Relaxed point defects in Na2NiGa6Al20O41 (Cm)

Each is one defect in a periodic cell, named by the atoms that it adds and removes. Nearby atoms may have rearranged, and its site needn't be the most stable one. Unless it was free, the lattice is the bulk crystal's, which may come from another functional.

One interstitial He atom (Al80Ga24HeNa8Ni4O164), relaxed in r2SCAN with the lattice free:
281
Lattice="-9.7738 -5.6689 -0.0033 -19.5481 0.0007 -0.0147 -1.7235 2.8522 -24.8311" pbc="T T T"
O -29.462 -2.814 -23.876
O -19.687 -2.814 -23.869
O -24.574 0.02 -23.874
O -14.801 0.02 -23.866
O -24.439 -2.814 -23.757
O -14.665 -2.815 -23.75
O -22.214 -1.551 -23.785
O -12.44 -1.552 -23.778
O -27.101 -1.243 -23.789
O -17.327 -1.243 -23.782
O -19.552 0.02 -23.756
O -17.327 1.283 -23.784
O -7.553 1.283 -23.776
O -22.214 1.592 -23.787
O -12.44 1.591 -23.78
O -9.778 0.02 -23.749
Ga -26.243 -2.814 -23.115
Ga -16.469 -2.814 -23.108
Ga -21.356 0.021 -23.113
Ga -11.582 0.02 -23.105
Al -23.015 -2.813 -22.501
Al -13.241 -2.813 -22.493
Al -18.128 0.021 -22.5
Al -8.354 0.021 -22.492
Ga -29.373 -2.813 -21.96
Ga -19.599 -2.813 -21.952
Ga -24.486 0.021 -21.958
Ga -14.712 0.021 -21.95
O -23.55 -1.44 -21.454
O -18.664 -1.35 -21.451
O -18.664 1.394 -21.453
O -21.388 -2.813 -21.405
O -11.614 -2.813 -21.397
O -13.776 -1.44 -21.447
O -8.89 -1.351 -21.444
O -16.501 0.022 -21.404
O -6.727 0.022 -21.396
O -8.89 1.394 -21.446
O -13.777 1.484 -21.449
O -4.003 1.483 -21.442
O -26.261 -2.812 -21.311
O -16.487 -2.812 -21.304
O -21.373 0.022 -21.31
O -11.599 0.021 -21.301
Al -26.958 -1.395 -20.28
Al -22.07 -1.393 -20.275
Al -17.184 -1.396 -20.273
Al -12.296 -1.393 -20.267
Al -22.071 1.439 -20.279
Al -17.185 1.441 -20.275
Al -12.297 1.438 -20.27
Al -7.411 1.441 -20.267
O -22.772 -2.811 -19.258
O -13 -2.811 -19.252
O -17.887 0.023 -19.258
O -8.113 0.023 -19.25
O -27.644 -2.811 -19.139
O -17.87 -2.811 -19.131
O -25.48 -1.437 -19.094
O -15.707 -1.437 -19.085
O -10.82 -1.35 -19.075
O -20.592 -1.35 -19.086
O -22.756 0.025 -19.139
O -12.983 0.023 -19.13
O -20.596 1.397 -19.09
O -10.82 1.396 -19.083
O -15.709 1.485 -19.086
O -5.935 1.486 -19.078
Ga -19.662 -2.813 -18.559
Ga -9.888 -2.813 -18.553
Ga -14.774 0.024 -18.561
Ga -5 0.025 -18.556
Al -26.017 -2.809 -18.047
Al -16.244 -2.809 -18.037
Al -21.13 0.026 -18.042
Al -11.356 0.027 -18.031
Ga -22.795 -2.811 -17.464
Ga -13.026 -2.81 -17.459
Ga -17.914 0.022 -17.465
Ga -8.141 0.024 -17.457
O -24.581 -2.81 -16.796
O -14.807 -2.81 -16.783
O -17.058 -1.525 -16.76
O -7.285 -1.525 -16.756
O -21.949 -1.253 -16.769
O -12.174 -1.263 -16.753
O -19.694 0.03 -16.789
O -9.92 0.027 -16.78
O -12.175 1.307 -16.755
O -17.064 1.572 -16.756
O -2.401 1.315 -16.743
O -7.29 1.574 -16.749
O -19.586 -2.82 -16.643
O -9.812 -2.821 -16.635
O -14.7 0.026 -16.644
O -4.925 0.032 -16.64
Al -27.712 -2.81 -15.607
Al -17.942 -2.814 -15.601
Al -25.281 -1.384 -15.587
Al -20.4 -1.397 -15.578
Al -15.506 -1.386 -15.573
Al -10.62 -1.395 -15.572
Al -22.826 0.031 -15.606
Al -13.051 0.027 -15.596
Al -20.391 1.446 -15.564
Al -15.504 1.444 -15.574
Al -5.731 1.442 -15.564
Al -10.62 1.45 -15.544
O -26.078 -2.804 -14.673
O -16.307 -2.804 -14.659
O -18.779 -1.433 -14.687
O -9.007 -1.438 -14.672
O -23.671 -1.336 -14.674
O -13.895 -1.341 -14.653
O -21.194 0.028 -14.667
O -11.421 0.021 -14.659
O -13.893 1.395 -14.653
O -21.178 -2.796 -14.628
O -11.379 -2.805 -14.59
O -16.265 0.032 -14.603
O -6.493 0.03 -14.605
O -4.12 1.396 -14.636
O -18.775 1.495 -14.627
O -9.001 1.497 -14.617
Al -22.863 -2.799 -14.092
Al -13.076 -2.804 -14.084
Al -17.96 0.017 -14.096
Al -8.187 0.015 -14.083
Na -4.724 -0.038 -12.753
Na -14.505 0.053 -12.759
Na -9.511 -2.74 -12.737
Na -19.06 -2.572 -12.655
He -20.635 -3.88 -12.41
O -23.133 -2.763 -12.41
O -13.281 -2.768 -12.396
O -18.15 -0.142 -12.41
O -8.331 -0.145 -12.4
Na -25.805 -2.754 -12.084
Na -15.939 -2.803 -12.105
Na -11.228 -0.195 -12.066
Na -20.981 0.016 -12.088
Al -22.844 -2.828 -10.732
Al -13.056 -2.832 -10.71
Al -17.94 -0.016 -10.723
Al -8.166 -0.019 -10.715
O -21.982 -4.304 -10.221
O -12.195 -4.309 -10.219
O -26.858 -4.204 -10.236
O -17.082 -4.205 -10.225
O -19.554 -2.828 -10.155
O -9.789 -2.833 -10.154
O -17.075 -1.484 -10.207
O -7.303 -1.482 -10.182
O -21.966 -1.365 -10.22
O -12.192 -1.366 -10.198
O -19.623 0.001 -10.155
O -14.678 -0.008 -10.156
O -9.853 -0.003 -10.151
O -24.514 -2.841 -10.131
O -14.733 -2.844 -10.132
O -4.903 -0.01 -10.149
Al -20.38 -4.241 -9.254
Al -17.935 -2.842 -9.253
Al -13.053 0.003 -9.252
Al -3.276 -0.005 -9.25
Al -25.268 -4.268 -9.241
Al -15.493 -4.27 -9.236
Al -10.603 -4.244 -9.235
Al -8.163 -2.842 -9.248
Al -20.376 -1.426 -9.24
Al -15.489 -1.415 -9.229
Al -10.601 -1.424 -9.222
Al -5.716 -1.416 -9.214
O -23.681 -4.34 -8.109
O -13.903 -4.34 -8.107
O -28.567 -4.172 -8.122
O -18.793 -4.174 -8.116
O -26.097 -2.846 -8.107
O -21.116 -2.837 -8.125
O -16.319 -2.843 -8.105
O -11.343 -2.839 -8.114
O -18.793 -1.499 -8.11
O -9.023 -1.501 -8.101
O -23.678 -1.338 -8.112
O -13.907 -1.339 -8.105
O -21.205 0 -8.117
O -16.232 -0.003 -8.12
O -11.431 0.001 -8.107
O -6.455 -0.002 -8.107
Ga -22.835 -2.84 -7.444
Ga -13.063 -2.839 -7.434
Ga -17.95 -0.001 -7.438
Ga -8.177 -0.002 -7.432
Ni -19.574 -2.838 -6.842
Ni -9.8 -2.839 -6.831
Ni -14.688 -0.003 -6.834
Ni -4.911 -0.002 -6.827
Ga -16.323 -2.839 -6.197
Ga -6.549 -2.839 -6.187
Ga -11.436 -0.002 -6.198
Ga -1.662 -0.003 -6.192
O -25.228 -4.354 -5.552
O -20.341 -4.155 -5.553
O -22.841 -2.837 -5.551
O -20.341 -1.518 -5.555
O -15.453 -4.353 -5.546
O -10.567 -4.156 -5.545
O -18.065 -2.837 -5.544
O -13.067 -2.837 -5.543
O -8.291 -2.837 -5.534
O -10.568 -1.518 -5.547
O -15.455 -1.322 -5.549
O -5.68 -1.322 -5.542
O -17.954 -0.001 -5.548
O -13.177 -0.003 -5.541
O -8.18 -0.002 -5.541
O -3.402 -0.003 -5.533
Al -18.758 -4.278 -4.421
Al -8.984 -4.278 -4.412
Al -23.644 -4.229 -4.424
Al -13.87 -4.229 -4.416
Al -21.242 -2.836 -4.425
Al -11.468 -2.836 -4.417
Al -18.758 -1.394 -4.424
Al -13.87 -1.444 -4.419
Al -8.984 -1.394 -4.415
Al -4.096 -1.444 -4.412
Al -16.355 -0.002 -4.421
Al -6.581 -0.002 -4.414
O -26.926 -4.27 -3.532
O -17.152 -4.271 -3.526
O -22.038 -4.234 -3.53
O -12.264 -4.234 -3.522
O -24.455 -2.835 -3.535
O -14.681 -2.836 -3.527
O -22.038 -1.437 -3.532
O -17.152 -1.4 -3.528
O -12.264 -1.437 -3.524
O -7.378 -1.4 -3.521
O -19.568 -0.001 -3.534
O -9.794 -0.001 -3.527
O -19.586 -2.835 -3.441
O -9.812 -2.835 -3.432
O -14.699 -0.001 -3.437
O -4.924 -0.001 -3.431
Al -16.332 -2.835 -2.925
Al -6.558 -2.835 -2.917
Al -11.445 -0.001 -2.924
Al -1.671 -0.001 -2.916
Al -19.589 -2.834 -1.614
Al -9.815 -2.834 -1.606
Al -14.702 0 -1.611
Al -4.928 0 -1.604
O -16.344 -2.834 -1.101
O -6.57 -2.834 -1.094
O -11.457 0.001 -1.1
O -1.683 0 -1.092
O -18.775 -4.257 -0.997
O -9.001 -4.257 -0.99
O -23.662 -4.245 -1
O -13.888 -4.245 -0.993
O -21.226 -2.833 -0.998
O -11.452 -2.834 -0.991
O -18.775 -1.41 -0.999
O -13.888 -1.422 -0.995
O -9.001 -1.41 -0.992
O -4.114 -1.423 -0.988
O -16.34 0.001 -0.997
O -6.565 0.001 -0.989
Al -26.94 -4.28 -0.121
Al -17.166 -4.28 -0.114
Al -22.053 -4.22 -0.118
Al -12.279 -4.221 -0.11
Al -24.45 -2.833 -0.113
Al -14.676 -2.833 -0.105
Al -22.053 -1.445 -0.12
Al -17.167 -1.386 -0.116
Al -12.279 -1.446 -0.112
Al -7.393 -1.386 -0.109
Al -19.563 0.002 -0.111
Al -9.789 0.001 -0.104
